Relaxed structures from a DFT study of the reaction O-H* + SiMe3(NEt2) → O-SiMe3* + HNEt2 (first ligand exchange) on hydroxylated α-Al2O3(0001), with 15.3 bridging OH per nm²

They can include metastable forms and reference structures, such as a clean host or a free molecule. Learned potentials proposed many of the starting structures, and made any amorphous part.

A slab (Al49C7H40NO84Si), relaxed in r2SCAN+rVV10 with the first 35 atoms held:
182
Lattice="12.5758 0 0 -6.2879 10.891 0 0 0 25" pbc="T T F"
Al 0.001 0 6
Al 8.085 1.556 6
Al 3.594 3.112 6
Al -0.897 4.668 6
Al 7.187 6.224 6
Al 2.696 7.78 6
Al -1.796 9.335 6
O 11.002 0.59 6.137
O 1.299 1.069 6.137
O 3.871 1.453 6.137
O 6.511 2.146 6.137
O 9.383 2.625 6.137
O -0.621 3.009 6.137
O 2.019 3.702 6.137
O 4.892 4.181 6.137
O 7.464 4.565 6.137
O -2.472 5.258 6.137
O 0.401 5.737 6.137
O 2.972 6.121 6.137
O 5.612 6.814 6.137
O -4.091 7.293 6.137
O -1.519 7.677 6.137
O 1.121 8.369 6.137
O 3.994 8.848 6.137
O 6.565 9.233 6.137
O -3.37 9.925 6.137
O -0.498 10.404 6.137
O 2.074 10.789 6.137
Al 5.391 1.038 7.002
Al 0.899 2.594 7.002
Al 8.984 4.149 7.002
Al 4.492 5.705 7.002
Al 0.001 7.261 7.002
Al -4.491 8.817 7.002
Al 3.594 10.373 7.002
Al 2.695 0.519 7.281
Al 10.78 2.075 7.281
Al 6.289 3.631 7.28
Al 1.797 5.187 7.28
Al -2.694 6.743 7.281
Al 5.39 8.298 7.281
Al 0.899 9.854 7.28
O 4.275 0.066 8.281
O 6.789 0.559 8.278
O 9.598 0.933 8.278
O -0.216 1.621 8.281
O 2.297 2.115 8.279
O 5.106 2.489 8.279
O 7.869 3.177 8.28
O 10.382 3.671 8.279
O 0.615 4.044 8.279
O 3.377 4.732 8.279
O 5.891 5.227 8.279
O 8.7 5.601 8.278
O -1.114 6.289 8.28
O 1.398 6.782 8.276
O 4.208 7.156 8.278
O 6.97 7.845 8.281
O -3.093 8.339 8.278
O -0.284 8.712 8.278
O 2.479 9.401 8.279
O 4.992 9.894 8.278
O -4.775 10.268 8.28
Al 2.696 7.778 9.148
Al 8.087 1.554 9.15
Al 3.595 3.111 9.15
Al -0.896 4.666 9.151
Al 7.188 6.222 9.15
Al -1.796 9.334 9.15
Al -6.287 10.888 9.153
Al 5.387 1.039 9.61
Al 0.896 2.593 9.612
Al 8.982 4.15 9.61
Al 4.49 5.708 9.611
Al -0.002 7.262 9.61
Al -4.497 8.818 9.613
Al 3.592 10.371 9.611
O 8.36 0.122 10.461
O 11.186 0.478 10.468
O 1.113 0.965 10.468
O 3.869 1.678 10.464
O 6.695 2.034 10.467
O 9.197 2.521 10.467
O -0.621 3.232 10.466
O 2.203 3.59 10.47
O 4.706 4.076 10.464
O 7.464 4.789 10.46
O -2.287 5.145 10.469
O 0.213 5.631 10.465
O 2.967 6.342 10.458
O 5.794 6.701 10.474
O 8.299 7.188 10.466
O -1.521 7.9 10.463
O 1.303 8.258 10.463
O 3.808 8.74 10.462
O 6.562 9.455 10.468
O -3.188 9.813 10.469
O -0.686 10.3 10.465
Al 2.697 0.519 11.388
Al 10.782 2.072 11.387
Al 6.291 3.63 11.381
Al 1.796 5.186 11.385
Al -2.692 6.741 11.385
Al 5.384 8.293 11.407
Al 0.897 9.853 11.381
Al 12.556 0.018 11.724
Al 8.063 1.576 11.722
Al 3.574 3.135 11.722
Al -0.919 4.687 11.723
Al 7.167 6.246 11.719
Al 2.678 7.796 11.714
Al -1.819 9.356 11.722
O 6.936 0.445 12.608
H 4.825 0.599 12.648
O 9.603 1.099 12.57
O -0.422 1.54 12.632
O 2.45 2.003 12.614
O 5.114 2.657 12.567
O 7.663 3.097 12.629
O -2.042 3.554 12.613
H 8.418 3.711 12.648
O 0.622 4.215 12.573
O 3.177 4.662 12.622
O 6.047 5.106 12.603
H 3.92 5.29 12.632
O 8.708 5.765 12.566
O -1.319 6.209 12.63
O 1.54 6.673 12.597
H -0.564 6.823 12.647
O 4.203 7.336 12.584
O 6.771 7.767 12.63
O -2.941 8.221 12.612
H 7.522 8.385 12.646
O -0.278 8.883 12.569
O 2.277 9.33 12.606
O 5.134 9.784 12.599
H 3.033 9.943 12.609
O -4.767 10.436 12.571
O -2.219 10.878 12.628
H 0.331 2.154 12.653
H 7.323 0.158 13.438
H 2.852 1.71 13.435
H -1.639 3.264 13.435
H 6.455 4.808 13.419
H 1.909 6.407 13.443
H -2.537 7.934 13.434
H 5.48 9.49 13.445
H 9.769 1.363 13.474
H 5.287 2.913 13.473
H 0.781 4.481 13.479
H 8.884 6.025 13.47
H 4.274 7.546 13.527
H -0.126 9.136 13.48
H -4.604 10.698 13.477
H 1.663 8.494 14.616
H 6.11 6.763 14.803
H 3.656 10.002 14.809
H 2.608 5.042 14.937
H 4.852 5.575 15.04
H 5.897 8.875 15.334
C 5.348 6.425 15.514
N 4.363 7.512 15.641
H 0.503 7.563 15.578
C 1.421 8.158 15.626
C 4.116 9.998 15.798
H 10.997 0.018 15.908
C 2.463 5.312 15.989
C 5.012 8.782 15.98
H 1.214 9.036 16.242
H 1.43 5.082 16.264
Si 2.802 7.117 16.354
H 3.323 10.03 16.547
H 3.109 4.653 16.575
H 6.743 5.19 16.607
C 6.012 5.976 16.813
H 5.401 8.78 17.011
H 6.541 6.795 17.302
H 5.283 5.574 17.52
C 2.797 7.376 18.213
H 3.058 8.404 18.476
H 1.801 7.183 18.62
H 3.5 6.716 18.726

A slab (Al49C7H40NO84Si), relaxed in r2SCAN+rVV10 with the first 35 atoms held:
182
Lattice="12.5758 0 0 -6.2879 10.891 0 0 0 25" pbc="T T F"
Al 0.001 0 6
Al 8.085 1.556 6
Al 3.594 3.112 6
Al -0.897 4.668 6
Al 7.187 6.224 6
Al 2.696 7.78 6
Al -1.796 9.335 6
O 11.002 0.59 6.137
O 1.299 1.069 6.137
O 3.871 1.453 6.137
O 6.511 2.146 6.137
O 9.383 2.625 6.137
O -0.621 3.009 6.137
O 2.019 3.702 6.137
O 4.892 4.181 6.137
O 7.464 4.565 6.137
O -2.472 5.258 6.137
O 0.401 5.737 6.137
O 2.972 6.121 6.137
O 5.612 6.814 6.137
O -4.091 7.293 6.137
O -1.519 7.677 6.137
O 1.121 8.369 6.137
O 3.994 8.848 6.137
O 6.565 9.233 6.137
O -3.37 9.925 6.137
O -0.498 10.404 6.137
O 2.074 10.789 6.137
Al 5.391 1.038 7.002
Al 0.899 2.594 7.002
Al 8.984 4.149 7.002
Al 4.492 5.705 7.002
Al 0.001 7.261 7.002
Al -4.491 8.817 7.002
Al 3.594 10.373 7.002
Al 2.695 0.519 7.28
Al 10.78 2.075 7.281
Al 6.289 3.631 7.28
Al 1.797 5.187 7.281
Al -2.694 6.743 7.281
Al 5.39 8.298 7.281
Al 0.899 9.854 7.28
O 4.276 0.065 8.278
O 6.79 0.56 8.277
O 9.598 0.933 8.279
O -0.217 1.621 8.28
O 2.297 2.115 8.277
O 5.107 2.489 8.277
O 7.869 3.177 8.28
O 10.382 3.671 8.278
O 0.614 4.045 8.279
O 3.377 4.733 8.28
O 5.89 5.227 8.278
O 8.699 5.6 8.279
O -1.114 6.289 8.28
O 1.399 6.782 8.279
O 4.208 7.156 8.28
O 6.97 7.845 8.28
O -3.092 8.338 8.277
O -0.283 8.712 8.278
O 2.479 9.4 8.281
O 4.992 9.894 8.279
O -4.775 10.268 8.278
Al 3.595 3.11 9.148
Al -1.794 9.334 9.148
Al 0.001 -0.001 9.151
Al 8.087 1.555 9.151
Al -0.897 4.666 9.152
Al 7.187 6.222 9.151
Al 2.696 7.777 9.153
Al 5.389 1.039 9.609
Al 0.896 2.595 9.611
Al 8.981 4.15 9.611
Al 4.488 5.707 9.612
Al -0.002 7.26 9.611
Al -4.495 8.818 9.61
Al 3.591 10.373 9.612
O 8.361 0.121 10.464
O 11.185 0.478 10.47
O 1.11 0.964 10.463
O 3.87 1.677 10.456
O 6.695 2.034 10.468
O 9.196 2.52 10.466
O -0.621 3.232 10.466
O 2.203 3.591 10.468
O 4.706 4.077 10.465
O 7.463 4.789 10.465
O -2.289 5.145 10.468
O 0.214 5.63 10.468
O 2.969 6.343 10.465
O 5.797 6.702 10.468
O 8.298 7.189 10.466
O -1.521 7.9 10.461
O 1.304 8.257 10.468
O 3.806 8.743 10.468
O 6.563 9.456 10.464
O -3.188 9.813 10.465
O -0.685 10.301 10.461
Al 2.696 0.518 11.379
Al 10.779 2.074 11.387
Al 6.29 3.63 11.386
Al 1.796 5.183 11.395
Al -2.695 6.741 11.383
Al 5.39 8.298 11.389
Al 0.899 9.853 11.385
Al 12.554 0.021 11.724
Al 8.063 1.576 11.722
Al 3.573 3.131 11.716
Al -0.916 4.685 11.724
Al 7.163 6.244 11.722
Al 2.674 7.798 11.725
Al -1.821 9.358 11.717
O 6.939 0.444 12.611
H 4.82 0.602 12.648
O 9.604 1.101 12.57
O -0.42 1.546 12.631
O 2.446 1.993 12.587
H 0.33 2.165 12.64
O 5.112 2.654 12.566
O 7.662 3.098 12.629
O -2.049 3.558 12.605
O 0.62 4.22 12.586
O 3.175 4.65 12.63
O 6.041 5.11 12.611
H 3.928 5.267 12.642
O 8.705 5.771 12.573
O -1.319 6.215 12.62
O 1.543 6.668 12.603
H -0.564 6.828 12.607
O 4.216 7.321 12.565
O 6.764 7.766 12.63
O -2.941 8.223 12.61
O -0.28 8.887 12.561
O 2.271 9.319 12.632
O 5.142 9.779 12.612
O -4.768 10.434 12.567
O -2.22 10.877 12.625
H 8.417 3.711 12.65
H 7.516 8.382 12.651
H 3.026 9.932 12.654
H 7.337 0.153 13.435
H 2.827 1.705 13.419
H -1.653 3.28 13.435
H 6.443 4.821 13.434
H 1.903 6.384 13.447
H -2.534 7.945 13.435
H 5.537 9.486 13.437
H 9.768 1.369 13.474
H 5.277 2.911 13.472
H 0.783 4.461 13.503
H 8.858 6.058 13.472
H 4.381 7.546 13.48
H -0.134 9.16 13.466
H -4.597 10.697 13.471
H 0.029 7.404 14.561
H 2.517 3.23 14.918
H 1.037 2.279 15.008
H -1.106 5.201 14.954
H 3.171 5.956 15.005
H -0.828 3.506 15.31
C 1.853 2.697 15.603
C 0.107 7.632 15.624
C -0.781 4.516 15.743
H 0.549 8.628 15.73
H 3.237 7.567 15.75
C 2.975 6.518 15.923
H -0.9 7.665 16.048
H 2.397 1.867 16.064
N 0.614 4.794 16.071
Si 1.187 6.38 16.486
H 9.817 4.316 16.61
C 1.334 3.663 16.658
H 3.661 6.136 16.684
C -1.748 4.591 16.923
H 2.183 4.043 17.235
H -1.785 5.604 17.328
H 0.697 3.133 17.381
H -1.452 3.918 17.73
C 1.155 6.712 18.333
H 1.62 7.675 18.562
H 0.134 6.736 18.72
H 1.703 5.948 18.891

A slab (Al49C7H40NO84Si), relaxed in r2SCAN+rVV10 with the first 35 atoms held:
182
Lattice="12.5758 0 0 -6.2879 10.891 0 0 0 25" pbc="T T F"
Al 0.001 0 6
Al 8.085 1.556 6
Al 3.594 3.112 6
Al -0.897 4.668 6
Al 7.187 6.224 6
Al 2.696 7.78 6
Al -1.796 9.335 6
O 11.002 0.59 6.137
O 1.299 1.069 6.137
O 3.871 1.453 6.137
O 6.511 2.146 6.137
O 9.383 2.625 6.137
O -0.621 3.009 6.137
O 2.019 3.702 6.137
O 4.892 4.181 6.137
O 7.464 4.565 6.137
O -2.472 5.258 6.137
O 0.401 5.737 6.137
O 2.972 6.121 6.137
O 5.612 6.814 6.137
O -4.091 7.293 6.137
O -1.519 7.677 6.137
O 1.121 8.369 6.137
O 3.994 8.848 6.137
O 6.565 9.233 6.137
O -3.37 9.925 6.137
O -0.498 10.404 6.137
O 2.074 10.788 6.137
Al 5.39 1.038 7.002
Al 0.899 2.594 7.002
Al 8.984 4.149 7.002
Al 4.492 5.705 7.002
Al 0.001 7.261 7.002
Al -4.49 8.817 7.002
Al 3.594 10.373 7.002
Al 2.695 0.519 7.281
Al 10.78 2.075 7.281
Al 6.289 3.631 7.281
Al 1.797 5.187 7.281
Al -2.694 6.743 7.281
Al 5.39 8.299 7.281
Al 0.899 9.854 7.281
O 4.275 0.065 8.281
O 6.789 0.559 8.278
O 9.598 0.932 8.279
O -0.216 1.62 8.281
O 2.297 2.115 8.277
O 5.106 2.488 8.278
O 7.868 3.178 8.28
O 10.381 3.671 8.278
O 0.615 4.044 8.278
O 3.377 4.733 8.28
O 5.891 5.227 8.278
O 8.699 5.601 8.279
O -1.115 6.289 8.28
O 1.398 6.783 8.278
O 4.208 7.157 8.279
O 6.97 7.846 8.281
O -3.092 8.339 8.279
O -0.284 8.712 8.279
O 2.479 9.4 8.28
O 4.992 9.894 8.279
O -4.775 10.268 8.28
Al 3.594 3.111 9.149
Al 8.086 1.555 9.15
Al -0.898 4.666 9.151
Al 7.187 6.223 9.151
Al 2.696 7.777 9.151
Al -1.794 9.334 9.151
Al -6.287 10.89 9.152
Al 5.388 1.038 9.611
Al 0.896 2.595 9.611
Al 8.981 4.151 9.611
Al 4.488 5.707 9.611
Al -0.002 7.26 9.611
Al -4.494 8.818 9.612
Al 3.59 10.373 9.612
O 8.36 0.119 10.465
O 11.186 0.478 10.469
O 1.112 0.966 10.469
O 3.869 1.676 10.463
O 6.694 2.033 10.468
O 9.194 2.518 10.462
O -0.623 3.23 10.46
O 2.204 3.588 10.467
O 4.708 4.076 10.463
O 7.463 4.789 10.465
O -2.288 5.146 10.466
O 0.212 5.629 10.463
O 2.968 6.343 10.46
O 5.797 6.702 10.467
O 8.299 7.189 10.467
O -1.52 7.9 10.465
O 1.303 8.259 10.467
O 3.806 8.744 10.467
O 6.564 9.458 10.466
O -3.187 9.814 10.47
O -0.685 10.3 10.467
Al 2.696 0.52 11.387
Al 10.778 2.075 11.382
Al 6.291 3.63 11.385
Al 1.791 5.181 11.392
Al -2.693 6.738 11.385
Al 5.39 8.299 11.387
Al 0.9 9.851 11.387
Al 12.553 0.024 11.726
Al 8.062 1.575 11.721
Al 3.574 3.133 11.716
Al -0.91 4.682 11.724
Al 7.164 6.246 11.722
Al 2.671 7.795 11.722
Al -1.82 9.355 11.722
O 6.941 0.442 12.614
H 4.825 0.599 12.647
O 9.604 1.099 12.567
O -0.425 1.549 12.631
O 2.457 2.002 12.619
H 0.32 2.175 12.643
O 5.115 2.656 12.566
O 7.663 3.098 12.629
O 10.514 3.559 12.586
H 8.419 3.71 12.646
O 0.627 4.216 12.574
O 3.183 4.664 12.612
O 6.041 5.111 12.612
H 3.934 5.282 12.612
O 8.704 5.772 12.575
O -1.317 6.21 12.624
O 1.533 6.669 12.591
H -0.557 6.816 12.62
O 4.217 7.322 12.558
O 6.764 7.766 12.629
O -2.94 8.221 12.614
O -0.279 8.883 12.573
O 2.272 9.317 12.633
O 5.141 9.781 12.613
O -4.768 10.44 12.572
O -2.218 10.878 12.63
H 7.516 8.382 12.651
H 3.029 9.928 12.65
H 7.348 0.152 13.434
H 2.881 1.704 13.428
H -1.696 3.294 13.432
H 6.444 4.821 13.434
H 1.871 6.377 13.44
H -2.532 7.939 13.437
H 5.53 9.485 13.439
H 9.777 1.357 13.472
H 5.287 2.905 13.473
H 0.812 4.411 13.505
H 8.854 6.066 13.473
H 4.377 7.543 13.474
H -0.124 9.162 13.475
H -4.601 10.706 13.475
H 3.367 3.776 14.791
H 3.283 6.014 14.843
H -0.286 7.163 14.816
H -0.655 3.15 14.957
H -1.105 4.856 14.978
H 1.309 2.431 15.246
H 2.692 7.645 15.203
C -0.592 4.075 15.547
N 0.837 4.412 15.627
C 2.864 6.649 15.626
C 3.132 3.408 15.792
C 1.632 3.217 15.941
C -0.121 7.155 15.897
H 3.634 2.451 15.952
H 0.17 8.163 16.205
Si 1.256 5.968 16.331
H 3.625 6.749 16.404
H -1.069 6.92 16.385
H 3.535 4.109 16.526
H 10.24 3.514 16.691
C -1.31 3.843 16.875
H 1.414 2.847 16.955
H -0.816 3.076 17.473
H -1.358 4.758 17.469
C 1.457 5.862 18.194
H 2.251 5.164 18.47
H 1.73 6.84 18.601
H 0.542 5.536 18.693

A slab (Al49H21O84), relaxed in r2SCAN+rVV10 with the first 35 atoms held:
154
Lattice="12.5758 0 0 -6.2879 10.891 0 0 0 25" pbc="T T F"
Al 0.001 0 6
Al 8.085 1.556 6
Al 3.594 3.112 6
Al -0.897 4.668 6
Al 7.187 6.224 6
Al 2.696 7.78 6
Al -1.796 9.335 6
O 11.002 0.59 6.137
O 1.299 1.069 6.137
O 3.871 1.453 6.137
O 6.511 2.146 6.137
O 9.383 2.625 6.137
O -0.621 3.009 6.137
O 2.019 3.702 6.137
O 4.892 4.181 6.137
O 7.464 4.565 6.137
O -2.472 5.258 6.137
O 0.401 5.737 6.137
O 2.972 6.121 6.137
O 5.612 6.814 6.137
O -4.091 7.293 6.137
O -1.519 7.677 6.137
O 1.121 8.369 6.137
O 3.994 8.848 6.137
O 6.565 9.233 6.137
O -3.37 9.925 6.137
O -0.498 10.404 6.137
O 2.074 10.788 6.137
Al 5.39 1.038 7.002
Al 0.899 2.594 7.002
Al 8.984 4.149 7.002
Al 4.492 5.705 7.002
Al 0.001 7.261 7.002
Al -4.49 8.817 7.002
Al 3.594 10.373 7.002
Al 2.696 0.519 7.281
Al 10.781 2.074 7.28
Al 6.288 3.632 7.282
Al 1.798 5.186 7.281
Al -2.694 6.742 7.281
Al 5.391 8.298 7.281
Al 0.897 9.855 7.28
O 4.275 0.066 8.279
O 6.788 0.561 8.279
O 9.597 0.932 8.279
O -0.213 1.618 8.281
O 2.3 2.115 8.279
O 5.105 2.49 8.279
O 7.869 3.178 8.28
O 10.383 3.669 8.275
O 0.616 4.044 8.279
O 3.374 4.737 8.282
O 5.889 5.229 8.277
O 8.701 5.6 8.278
O -1.112 6.286 8.28
O 1.398 6.784 8.281
O 4.205 7.158 8.279
O 6.973 7.844 8.28
O -3.089 8.336 8.278
O -0.285 8.711 8.281
O 2.476 9.404 8.282
O 4.992 9.894 8.276
O -4.772 10.266 8.278
Al -0.896 4.662 9.145
Al 2.695 7.782 9.148
Al -6.283 10.885 9.15
Al 8.083 1.559 9.15
Al 3.595 3.114 9.16
Al 7.187 6.222 9.155
Al -1.797 9.337 9.153
Al 5.388 1.045 9.611
Al 0.905 2.585 9.611
Al 8.978 4.15 9.608
Al 4.488 5.712 9.614
Al 0 7.259 9.608
Al -4.489 8.811 9.612
Al 3.589 10.379 9.609
O 8.354 0.135 10.465
O 11.19 0.472 10.465
O 1.123 0.958 10.469
O 3.874 1.669 10.469
O 6.691 2.047 10.471
O 9.206 2.519 10.458
O -0.619 3.22 10.459
O 2.208 3.581 10.468
O 4.698 4.083 10.463
O 7.463 4.798 10.456
O -2.284 5.132 10.465
O 0.214 5.627 10.47
O 2.962 6.357 10.47
O 5.796 6.71 10.464
O 8.305 7.185 10.471
O -1.516 7.877 10.47
O 1.296 8.267 10.472
O 3.807 8.749 10.46
O 6.567 9.453 10.461
O -3.18 9.796 10.468
O -0.693 10.301 10.465
Al 2.716 0.505 11.39
Al 10.785 2.054 11.385
Al 6.286 3.665 11.397
Al 1.803 5.179 11.371
Al -2.69 6.716 11.391
Al 5.393 8.298 11.388
Al 0.888 9.887 11.381
Al -0.007 0.013 11.72
Al 8.076 1.607 11.718
Al 3.594 3.126 11.742
Al -0.923 4.643 11.712
Al 7.172 6.253 11.733
Al 2.677 7.831 11.712
Al -1.806 9.3 11.727
O 6.871 0.531 12.599
O 9.598 1.088 12.564
O -0.413 1.53 12.626
O 2.477 1.985 12.621
H 0.34 2.143 12.643
O 5.133 2.794 12.635
O 7.679 3.126 12.605
O 10.533 3.524 12.605
H 8.417 3.755 12.64
O 0.633 4.214 12.554
O 3.153 4.676 12.608
O 6.018 5.151 12.576
H 3.921 5.272 12.645
O 8.712 5.751 12.564
O -1.325 6.147 12.646
O 1.495 6.731 12.623
O 4.197 7.34 12.571
O 6.766 7.775 12.628
O -2.921 8.179 12.616
O -0.253 9.015 12.626
O 2.268 9.363 12.6
O 5.145 9.782 12.602
H 3.019 9.98 12.634
O -4.756 10.424 12.567
O -2.229 10.817 12.634
H 4.904 0.388 12.683
H -0.489 6.63 12.656
H 7.508 8.402 12.651
H 5.551 1.961 12.873
H 0.182 8.206 12.907
H 7.146 0.146 13.436
H -1.66 3.247 13.441
H 6.242 4.787 13.435
H 1.886 6.432 13.45
H 5.52 9.503 13.441
H 9.756 1.341 13.473
H 2.876 1.726 13.456
H 0.83 4.388 13.473
H 8.871 5.992 13.476
H 4.374 7.582 13.479
H -2.537 7.932 13.461
H -4.585 10.681 13.473

A slab (Al49C3H29O84Si), relaxed in r2SCAN+rVV10 with the first 35 atoms held:
166
Lattice="12.5758 0 0 -6.2879 10.891 0 0 0 25" pbc="T T F"
Al 0.001 0 6
Al 8.085 1.556 6
Al 3.594 3.112 6
Al -0.897 4.668 6
Al 7.187 6.224 6
Al 2.696 7.78 6
Al -1.796 9.335 6
O 11.002 0.59 6.137
O 1.299 1.069 6.137
O 3.871 1.453 6.137
O 6.511 2.146 6.137
O 9.383 2.625 6.137
O -0.621 3.009 6.137
O 2.019 3.702 6.137
O 4.892 4.181 6.137
O 7.464 4.565 6.137
O -2.472 5.258 6.137
O 0.401 5.737 6.137
O 2.972 6.121 6.137
O 5.612 6.814 6.137
O -4.091 7.293 6.137
O -1.519 7.677 6.137
O 1.121 8.369 6.137
O 3.994 8.848 6.137
O 6.565 9.233 6.137
O -3.37 9.925 6.137
O -0.498 10.404 6.137
O 2.074 10.789 6.137
Al 5.391 1.038 7.002
Al 0.899 2.594 7.002
Al 8.984 4.149 7.002
Al 4.492 5.705 7.002
Al 0.001 7.261 7.002
Al -4.491 8.817 7.002
Al 3.594 10.373 7.002
Al 2.695 0.519 7.279
Al 10.78 2.075 7.28
Al 6.289 3.631 7.28
Al 1.798 5.188 7.283
Al -2.694 6.742 7.28
Al 5.39 8.298 7.282
Al 0.9 9.854 7.28
O 4.276 0.065 8.276
O 6.79 0.56 8.276
O 9.598 0.933 8.278
O -0.215 1.622 8.278
O 2.298 2.115 8.276
O 5.107 2.488 8.278
O 7.869 3.177 8.28
O 10.381 3.672 8.276
O 0.617 4.047 8.28
O 3.376 4.736 8.285
O 5.89 5.225 8.273
O 8.7 5.601 8.278
O -1.111 6.287 8.283
O 1.401 6.784 8.284
O 4.202 7.153 8.289
O 6.971 7.845 8.277
O -3.091 8.338 8.275
O -0.28 8.711 8.279
O 2.475 9.401 8.282
O 4.992 9.894 8.277
O -4.774 10.269 8.277
Al 0.002 0.001 9.149
Al 8.087 1.555 9.15
Al 3.595 3.11 9.149
Al -0.896 4.664 9.149
Al 7.185 6.221 9.147
Al -1.792 9.334 9.144
Al 2.692 7.783 9.166
Al 5.391 1.038 9.608
Al 0.899 2.596 9.611
Al 8.982 4.15 9.609
Al 4.483 5.706 9.617
Al 0.001 7.259 9.615
Al -4.492 8.818 9.606
Al 3.591 10.372 9.611
O 8.362 0.12 10.464
O 11.186 0.479 10.465
O 1.113 0.966 10.465
O 3.872 1.672 10.461
O 6.698 2.032 10.466
O 9.198 2.521 10.464
O -0.627 3.235 10.45
O 2.212 3.585 10.463
O 4.712 4.075 10.463
O 7.465 4.788 10.462
O -2.285 5.147 10.466
O 0.226 5.643 10.488
O 2.95 6.338 10.499
O 5.804 6.699 10.452
O 8.299 7.188 10.46
O -1.524 7.898 10.456
O 1.305 8.246 10.49
O 3.8 8.742 10.46
O 6.565 9.459 10.456
O -3.187 9.815 10.461
O -0.682 10.3 10.456
Al 2.695 0.516 11.383
Al 10.783 2.077 11.381
Al 6.295 3.629 11.383
Al 1.808 5.169 11.42
Al -2.699 6.742 11.38
Al 5.394 8.301 11.367
Al 0.904 9.852 11.384
Al 12.553 0.02 11.722
Al 8.065 1.575 11.722
Al 3.583 3.119 11.714
Al -0.918 4.694 11.717
Al 7.163 6.246 11.717
Al -1.82 9.357 11.706
Al 2.675 7.781 11.758
O 0.629 4.204 12.52
O 4.259 7.317 12.502
O -0.279 8.88 12.542
O 6.943 0.439 12.61
H 4.825 0.597 12.644
O 9.609 1.105 12.566
O -0.42 1.547 12.622
O 2.453 1.997 12.613
H 0.339 2.154 12.63
O 5.123 2.648 12.563
O 7.667 3.098 12.627
O -2.037 3.562 12.61
H 8.422 3.71 12.647
O 3.185 4.631 12.623
O 6.045 5.11 12.614
H 3.926 5.259 12.643
O 8.706 5.769 12.564
O -1.32 6.217 12.627
H -0.598 6.867 12.612
O 6.77 7.77 12.618
O -2.945 8.227 12.599
H 7.525 8.381 12.641
O 2.281 9.32 12.636
O 5.139 9.781 12.601
O -4.768 10.436 12.563
O -2.216 10.873 12.623
H 3.042 9.926 12.651
O 1.628 6.682 12.819
H 7.339 0.154 13.437
H 2.858 1.7 13.431
H -1.639 3.268 13.433
H 0.824 4.33 13.447
H 6.462 4.815 13.428
H 4.482 7.437 13.422
H -2.568 7.955 13.438
H -0.158 9.16 13.449
H 5.517 9.475 13.428
H 9.774 1.365 13.472
H 5.285 2.911 13.468
H 8.869 6.034 13.469
H -4.603 10.688 13.471
Si 1.653 6.678 14.468
H -0.568 7.761 14.942
H 1.808 4.204 15.004
H 4.094 6.372 15.018
H 3.639 8.103 15.031
H 0.117 4.777 15.15
H 0.77 8.941 15.085
C 1.169 5.047 15.284
C 3.306 7.088 15.265
C 0.467 7.904 15.259
H 3.165 7.047 16.349
H 0.498 7.747 16.341
H 1.307 5.198 16.359
